Relaxed structures from a DFT study of SF4 adsorbed on α-quartz SiO2(0001) with 9.7 geminal silanols per nm²

They can include metastable forms and reference structures, such as a clean host or a free molecule. Learned potentials proposed many of the starting structures, and made any amorphous part.

A slab (F4H28O84SSi35), relaxed in r2SCAN+rVV10 with the first 56 atoms held:
152
Lattice="12.8783 0 0 -6.4392 11.153 0 0 0 30" pbc="T T F"
O 4.898 0.035 5
H 0.004 0.703 5.009
O 0.299 1.628 5
H 8.283 2.296 5.009
O 8.578 3.221 5
H 3.683 3.89 5.009
O 3.978 4.815 5
H -0.916 5.483 5.009
O -0.621 6.408 5
H 7.363 7.076 5.009
O 7.658 8.001 5
H 2.764 8.669 5.009
O 3.058 9.595 5
H -1.836 10.263 5.009
H 6.634 0.006 5.192
H 2.035 1.599 5.192
H 10.314 3.192 5.192
H 5.714 4.786 5.192
H 1.115 6.379 5.192
H -3.485 7.972 5.192
H 4.794 9.565 5.192
O 7.541 0.274 5.441
O 2.942 1.867 5.441
O -1.658 3.46 5.441
O 6.621 5.053 5.441
O 2.022 6.647 5.441
O -2.578 8.24 5.441
O 5.701 9.833 5.441
Si 4.106 0.968 6.098
Si -0.493 2.562 6.098
Si 7.786 4.155 6.098
Si 3.187 5.748 6.098
Si -1.413 7.341 6.098
Si 6.866 8.935 6.098
Si 2.267 10.528 6.098
O 9.677 0.513 6.697
O 5.077 2.107 6.697
O 0.478 3.7 6.697
O 8.757 5.293 6.697
O 4.157 6.887 6.697
O -0.442 8.48 6.697
O -5.042 10.073 6.697
O -0.869 1.538 7.291
O 7.41 3.131 7.291
O 2.81 4.724 7.291
O -1.789 6.317 7.291
O 6.49 7.911 7.291
O 1.891 9.504 7.291
O -2.709 11.097 7.291
Si 10.744 0.739 7.89
Si 6.144 2.333 7.89
Si 1.545 3.926 7.89
Si -3.054 5.519 7.89
Si 5.224 7.113 7.89
Si 0.625 8.706 7.89
Si -3.974 10.299 7.89
O 6.613 0.913 8.483
O 2.026 2.511 8.492
O 10.315 4.095 8.462
O 5.688 5.692 8.49
O 1.102 7.295 8.505
O -3.508 8.876 8.482
O 4.779 10.472 8.482
O 10.053 1.568 9.088
O 5.467 3.165 9.099
O 0.861 4.764 9.089
O 9.15 6.347 9.099
O 4.544 7.946 9.095
O -0.061 9.55 9.092
O -4.639 11.139 9.1
Si 1.757 1.48 9.707
Si 10.012 3.068 9.67
Si 5.414 4.659 9.703
Si 0.825 6.252 9.709
Si -3.774 7.844 9.697
Si 4.505 9.441 9.694
Si -0.093 11.043 9.704
O 8.549 3.306 10.302
O 4.913 0.124 10.413
O 0.296 1.688 10.369
O 3.959 4.851 10.377
O -0.632 6.46 10.375
O 7.645 8.038 10.363
O 3.055 9.647 10.373
O 7.501 0.129 10.81
O 2.89 1.723 10.839
O -1.747 3.288 10.812
O 6.548 4.9 10.832
O 1.96 6.466 10.844
O -2.632 8.09 10.815
O 5.651 9.678 10.809
Si 7.869 4.218 11.449
Si 4.189 1.054 11.525
Si -0.437 2.624 11.465
Si 3.25 5.763 11.51
Si -1.337 7.404 11.484
Si 6.942 8.982 11.471
Si 2.353 10.594 11.48
O 9.866 0.531 11.984
O 0.599 3.756 11.954
O 8.935 5.314 11.959
O 4.321 6.848 12.033
O -0.26 8.492 11.989
O -4.852 10.066 11.967
O 5.233 2.151 12.08
O 7.476 3.337 12.74
O 3.713 0.205 12.816
O -0.857 1.793 12.788
O 2.791 4.904 12.803
O -1.798 6.581 12.796
O 6.482 8.161 12.783
O 1.898 9.769 12.792
Si 10.777 0.883 13.278
Si 6.24 2.471 13.315
Si 1.476 4.09 13.273
Si -3.05 5.67 13.267
Si 5.249 7.247 13.299
Si 0.654 8.857 13.278
Si -3.967 10.43 13.276
O 6.951 1.187 13.993
H 1.662 1.873 14.031
O -2.311 4.421 13.982
O 6.023 6.031 14.029
O 1.401 7.619 13.999
O -3.228 9.191 14.004
O 5.086 10.779 13.975
O 1.995 2.794 14.085
H 6.533 0.317 14.162
H 10.162 3.554 14.178
O 0.598 5.075 14.24
H 5.66 5.143 14.237
H 0.988 6.745 14.171
H -3.632 8.316 14.177
H 4.675 9.913 14.17
H -5.887 11.081 14.238
O 1.501 0.158 14.259
H 8.907 1.556 14.304
O 9.858 1.766 14.301
H -0.35 4.862 14.306
H 7.94 6.369 14.264
O 8.896 6.565 14.268
H 3.372 7.97 14.287
O 4.327 8.159 14.298
H -1.228 9.563 14.281
O -0.274 9.756 14.283
O 5.494 3.432 14.398
H 4.939 3.022 15.084
F 4.049 2.204 16.326
F 2.884 4.142 16.324
S 2.409 2.698 16.682
F 0.949 3.331 17.093
F 2.819 2.693 18.19

A slab (F4H28O84SSi35), relaxed in r2SCAN+rVV10 with the first 56 atoms held:
152
Lattice="12.8783 0 0 -6.4392 11.153 0 0 0 30" pbc="T T F"
O 4.898 0.035 5
H 0.004 0.703 5.009
O 0.299 1.628 5
H 8.283 2.296 5.009
O 8.578 3.221 5
H 3.683 3.89 5.009
O 3.978 4.815 5
H -0.916 5.483 5.009
O -0.621 6.408 5
H 7.363 7.076 5.009
O 7.658 8.001 5
H 2.764 8.669 5.009
O 3.058 9.595 5
H -1.836 10.263 5.009
H 6.634 0.006 5.192
H 2.035 1.599 5.192
H 10.314 3.192 5.192
H 5.714 4.786 5.192
H 1.115 6.379 5.192
H -3.485 7.972 5.192
H 4.794 9.565 5.192
O 7.541 0.274 5.441
O 2.942 1.867 5.441
O -1.658 3.46 5.441
O 6.621 5.053 5.441
O 2.022 6.647 5.441
O -2.578 8.24 5.441
O 5.701 9.833 5.441
Si 4.106 0.968 6.098
Si -0.493 2.562 6.098
Si 7.786 4.155 6.098
Si 3.187 5.748 6.098
Si -1.413 7.341 6.098
Si 6.866 8.935 6.098
Si 2.267 10.528 6.098
O 9.677 0.513 6.697
O 5.077 2.107 6.697
O 0.478 3.7 6.697
O 8.757 5.293 6.697
O 4.157 6.887 6.697
O -0.442 8.48 6.697
O -5.042 10.073 6.697
O -0.869 1.538 7.291
O 7.41 3.131 7.291
O 2.81 4.724 7.291
O -1.789 6.317 7.291
O 6.49 7.911 7.291
O 1.891 9.504 7.291
O -2.709 11.097 7.291
Si 10.744 0.739 7.89
Si 6.144 2.333 7.89
Si 1.545 3.926 7.89
Si -3.054 5.519 7.89
Si 5.224 7.113 7.89
Si 0.625 8.706 7.89
Si -3.974 10.299 7.89
O 6.617 0.913 8.484
O 2.017 2.506 8.486
O 10.295 4.098 8.486
O 5.696 5.693 8.486
O 1.097 7.286 8.486
O -3.502 8.879 8.486
O 4.787 10.473 8.479
O 10.065 1.572 9.097
O 5.463 3.169 9.095
O 0.867 4.761 9.095
O 9.142 6.353 9.094
O 4.548 7.949 9.096
O -0.051 9.542 9.096
O -4.654 11.133 9.095
Si 1.744 1.474 9.698
Si 10.025 3.067 9.7
Si 5.426 4.663 9.701
Si 0.827 6.255 9.7
Si -3.778 7.846 9.697
Si 4.512 9.445 9.695
Si -0.091 11.036 9.699
O 4.895 0.09 10.374
O 0.291 1.68 10.373
O 8.573 3.272 10.377
O 3.977 4.878 10.382
O -0.627 6.463 10.375
O 7.647 8.055 10.37
O 3.057 9.662 10.358
O 7.491 0.126 10.818
O 2.885 1.709 10.819
O -1.711 3.304 10.819
O 6.57 4.896 10.819
O 1.967 6.493 10.822
O -2.639 8.078 10.821
O 5.65 9.682 10.819
Si 4.185 1.03 11.482
Si -0.414 2.62 11.484
Si 7.866 4.213 11.487
Si 3.265 5.816 11.493
Si -1.34 7.399 11.485
Si 6.946 8.996 11.484
Si 2.349 10.588 11.478
O 9.854 0.522 12.006
O 5.253 2.128 11.986
O 0.658 3.714 11.986
O 8.936 5.306 11.992
O 4.325 6.916 12.006
O -0.283 8.502 11.994
O -4.854 10.085 11.986
O 3.742 0.201 12.798
O -0.863 1.793 12.797
O 7.415 3.384 12.8
O 2.815 4.979 12.8
O -1.782 6.566 12.798
O 6.499 8.167 12.797
O 1.893 9.733 12.767
Si 10.772 0.885 13.294
Si 6.161 2.484 13.28
Si 1.567 4.068 13.281
Si -3.032 5.664 13.286
Si 5.249 7.267 13.294
Si 0.654 8.835 13.274
Si -3.946 10.444 13.281
O 6.889 1.227 13.998
O 2.311 2.818 13.989
O -2.295 4.416 14.003
O 5.997 6.009 13.987
O 1.379 7.58 13.983
O -3.196 9.197 13.991
O 5.089 10.797 14.003
H 6.48 0.351 14.137
H 1.902 1.951 14.182
H 10.177 3.544 14.184
H 5.583 5.147 14.185
H 0.967 6.712 14.171
H -3.606 8.329 14.183
O 1.568 0.184 14.291
H 8.902 1.575 14.297
O 9.849 1.794 14.296
H 4.286 3.185 14.286
O 5.24 3.38 14.292
H -0.315 4.761 14.284
O 0.639 4.958 14.293
H 7.969 6.376 14.282
O 8.924 6.569 14.291
H 3.394 7.993 14.34
O 4.351 8.161 14.323
H -1.227 9.541 14.269
O -0.27 9.728 14.304
H 4.661 9.954 14.25
H -5.826 11.142 14.285
F 2.423 10.205 15.576
S 1.253 10.444 16.785
F 1.175 8.893 16.903
F 2.433 10.746 17.761
F 0.223 10.537 18.076

A slab (F4H28O84SSi35), relaxed in r2SCAN+rVV10 with the first 56 atoms held:
152
Lattice="12.8783 0 0 -6.4392 11.153 0 0 0 30" pbc="T T F"
O 4.898 0.035 5
H 0.004 0.703 5.009
O 0.299 1.628 5
H 8.283 2.296 5.009
O 8.578 3.221 5
H 3.683 3.89 5.009
O 3.978 4.815 5
H -0.916 5.483 5.009
O -0.621 6.408 5
H 7.363 7.076 5.009
O 7.658 8.001 5
H 2.764 8.669 5.009
O 3.058 9.595 5
H -1.836 10.263 5.009
H 6.634 0.006 5.192
H 2.035 1.599 5.192
H 10.314 3.192 5.192
H 5.714 4.786 5.192
H 1.115 6.379 5.192
H -3.485 7.972 5.192
H 4.794 9.565 5.192
O 7.541 0.274 5.441
O 2.942 1.867 5.441
O -1.658 3.46 5.441
O 6.621 5.053 5.441
O 2.022 6.647 5.441
O -2.578 8.24 5.441
O 5.701 9.833 5.441
Si 4.106 0.968 6.098
Si -0.493 2.562 6.098
Si 7.786 4.155 6.098
Si 3.187 5.748 6.098
Si -1.413 7.341 6.098
Si 6.866 8.935 6.098
Si 2.267 10.528 6.098
O 9.677 0.513 6.697
O 5.077 2.107 6.697
O 0.478 3.7 6.697
O 8.757 5.293 6.697
O 4.157 6.887 6.697
O -0.442 8.48 6.697
O -5.042 10.073 6.697
O -0.869 1.538 7.291
O 7.41 3.131 7.291
O 2.81 4.724 7.291
O -1.789 6.317 7.291
O 6.49 7.911 7.291
O 1.891 9.504 7.291
O -2.709 11.097 7.291
Si 10.744 0.739 7.89
Si 6.144 2.333 7.89
Si 1.545 3.926 7.89
Si -3.054 5.519 7.89
Si 5.224 7.113 7.89
Si 0.625 8.706 7.89
Si -3.974 10.299 7.89
O 6.616 0.914 8.487
O 2.018 2.506 8.486
O 10.304 4.1 8.481
O 5.697 5.693 8.483
O 1.096 7.286 8.486
O -3.502 8.879 8.486
O 4.777 10.472 8.485
O 10.068 1.575 9.096
O 5.468 3.169 9.097
O 0.866 4.76 9.095
O 9.146 6.352 9.097
O 4.545 7.948 9.095
O -0.052 9.542 9.096
O -4.655 11.133 9.094
Si 1.743 1.474 9.698
Si 10.032 3.071 9.697
Si 5.43 4.663 9.7
Si 0.825 6.254 9.699
Si -3.772 7.847 9.7
Si 4.508 9.442 9.7
Si -0.092 11.035 9.701
O 4.895 0.09 10.377
O 0.291 1.681 10.372
O 8.579 3.288 10.366
O 3.977 4.871 10.376
O -0.628 6.458 10.375
O 7.654 8.054 10.375
O 3.058 9.655 10.38
O 7.488 0.12 10.822
O 2.884 1.706 10.821
O -1.706 3.308 10.819
O 6.573 4.905 10.816
O 1.967 6.489 10.819
O -2.63 8.084 10.819
O 5.652 9.679 10.817
Si 4.181 1.025 11.486
Si -0.411 2.623 11.486
Si 7.869 4.218 11.483
Si 3.268 5.813 11.483
Si -1.334 7.399 11.486
Si 6.948 8.996 11.485
Si 2.348 10.594 11.49
O 9.85 0.538 12.002
O 5.241 2.126 11.997
O 0.666 3.712 11.989
O 8.933 5.306 12.011
O 4.333 6.913 11.986
O -0.262 8.494 11.987
O -4.86 10.089 11.99
O 3.739 0.194 12.8
O -0.858 1.793 12.798
O 7.411 3.364 12.773
O 2.824 4.982 12.798
O -1.782 6.573 12.799
O 6.497 8.168 12.798
O 1.896 9.759 12.799
Si 10.772 0.889 13.291
Si 6.172 2.467 13.278
Si 1.576 4.073 13.282
Si -3.025 5.664 13.299
Si 5.247 7.263 13.28
Si 0.648 8.85 13.281
Si -3.952 10.444 13.286
O 6.899 1.216 14.001
O 2.325 2.825 13.992
O -2.268 4.416 13.997
O 5.984 6.006 13.983
O 1.387 7.602 13.996
O -3.213 9.195 14.001
O 5.082 10.787 13.987
H 6.493 0.34 14.165
H 1.915 1.957 14.183
H 10.181 3.574 14.243
H 5.568 5.146 14.175
H 0.979 6.733 14.184
H -3.619 8.325 14.189
H 4.67 9.923 14.185
H 0.612 0.001 14.284
O 1.566 0.195 14.292
H 8.905 1.617 14.3
O 9.864 1.775 14.32
H 4.285 3.165 14.27
O 5.244 3.346 14.314
H -0.305 4.768 14.285
O 0.65 4.965 14.292
O 8.943 6.572 14.31
H 3.372 7.962 14.288
O 4.326 8.156 14.296
H -1.233 9.55 14.282
O -0.279 9.749 14.288
H 8.001 6.334 14.359
F 7.908 3.8 15.616
S 6.828 3.311 16.834
F 6.239 4.754 16.775
F 7.995 3.525 17.849
F 5.826 3.017 18.117

A slab (F4H28O84SSi35), relaxed in r2SCAN+rVV10 with the first 56 atoms held:
152
Lattice="12.8783 0 0 -6.4392 11.153 0 0 0 30" pbc="T T F"
O 4.898 0.035 5
H 0.004 0.703 5.009
O 0.299 1.628 5
H 8.283 2.296 5.009
O 8.578 3.221 5
H 3.683 3.89 5.009
O 3.978 4.815 5
H -0.916 5.483 5.009
O -0.621 6.408 5
H 7.363 7.076 5.009
O 7.658 8.001 5
H 2.764 8.669 5.009
O 3.058 9.595 5
H -1.836 10.263 5.009
H 6.634 0.006 5.192
H 2.035 1.599 5.192
H 10.314 3.192 5.192
H 5.714 4.786 5.192
H 1.115 6.379 5.192
H -3.485 7.972 5.192
H 4.794 9.565 5.192
O 7.541 0.274 5.441
O 2.942 1.867 5.441
O -1.658 3.46 5.441
O 6.621 5.053 5.441
O 2.022 6.647 5.441
O -2.578 8.24 5.441
O 5.701 9.833 5.441
Si 4.106 0.968 6.098
Si -0.493 2.562 6.098
Si 7.786 4.155 6.098
Si 3.187 5.748 6.098
Si -1.413 7.341 6.098
Si 6.866 8.935 6.098
Si 2.267 10.528 6.098
O 9.677 0.513 6.697
O 5.077 2.107 6.697
O 0.478 3.7 6.697
O 8.757 5.293 6.697
O 4.157 6.887 6.697
O -0.442 8.48 6.697
O -5.042 10.073 6.697
O -0.869 1.538 7.291
O 7.41 3.131 7.291
O 2.81 4.724 7.291
O -1.789 6.317 7.291
O 6.49 7.911 7.291
O 1.891 9.504 7.291
O -2.709 11.097 7.291
Si 10.744 0.739 7.89
Si 6.144 2.333 7.89
Si 1.545 3.926 7.89
Si -3.054 5.519 7.89
Si 5.224 7.113 7.89
Si 0.625 8.706 7.89
Si -3.974 10.299 7.89
O 6.608 0.912 8.492
O 2.021 2.515 8.506
O 10.29 4.096 8.483
O 5.697 5.693 8.482
O 1.093 7.286 8.484
O -3.494 8.884 8.493
O 4.796 10.469 8.463
O 10.069 1.567 9.099
O 5.464 3.167 9.094
O 0.858 4.77 9.091
O 9.158 6.36 9.1
O 4.532 7.942 9.088
O -0.053 9.538 9.098
O -4.658 11.137 9.089
Si 1.745 1.471 9.71
Si 10.024 3.063 9.697
Si 5.425 4.661 9.695
Si 0.827 6.262 9.705
Si -3.763 7.853 9.708
Si 4.492 9.442 9.67
Si -0.106 11.032 9.704
O 3.029 9.68 10.303
O 4.878 0.07 10.377
O 0.287 1.679 10.376
O 8.564 3.256 10.363
O 3.975 4.867 10.375
O -0.607 6.496 10.414
O 7.655 8.062 10.37
O 7.465 0.119 10.835
O 2.879 1.684 10.845
O -1.713 3.308 10.815
O 6.571 4.898 10.809
O 1.981 6.501 10.811
O -2.629 8.096 10.839
O 5.611 9.66 10.813
Si 4.168 0.981 11.511
Si -0.418 2.622 11.485
Si 7.861 4.201 11.472
Si 3.272 5.813 11.481
Si -1.331 7.426 11.526
Si 6.921 8.997 11.467
Si 2.348 10.59 11.451
O 9.852 0.533 11.963
O 5.239 2.065 12.034
O 0.658 3.711 11.99
O 8.947 5.283 11.968
O 4.345 6.904 11.986
O -4.924 10.131 11.955
O -0.288 8.523 12.082
O 1.956 9.707 12.741
O 3.709 0.12 12.803
O -0.88 1.799 12.797
O 7.4 3.379 12.783
O 2.816 4.989 12.793
O -1.808 6.577 12.817
O 6.501 8.166 12.789
Si 10.747 0.889 13.269
Si 6.168 2.466 13.3
Si 1.573 4.075 13.28
Si -3.048 5.648 13.277
Si 5.257 7.255 13.28
Si 0.72 8.842 13.317
Si -4.045 10.461 13.275
O 6.941 1.25 14.032
O 2.321 2.838 14
O -2.308 4.41 14.006
O 6.006 5.999 13.977
O 1.428 7.558 13.996
H -3.862 8.242 14.029
O 5.046 10.794 13.986
O -3.528 9.163 14.085
O 1.519 0.294 14.244
H 6.58 0.361 14.237
H 1.908 1.964 14.173
H 10.167 3.535 14.179
H 5.594 5.132 14.172
H 7.908 6.296 14.239
H 1.011 6.688 14.164
H 4.642 9.926 14.181
H 0.571 0.082 14.312
H 8.86 1.589 14.267
O 9.816 1.785 14.271
H 4.291 3.189 14.287
O 5.247 3.378 14.299
H -0.31 4.78 14.282
O 0.644 4.974 14.285
O 8.857 6.527 14.261
H 3.388 7.928 14.307
O 4.339 8.138 14.303
O -0.027 9.804 14.399
H -0.586 9.393 15.08
F -1.477 8.558 16.312
F -2.639 10.497 16.335
S -3.114 9.05 16.683
F -4.569 9.681 17.111
F -2.693 9.029 18.188
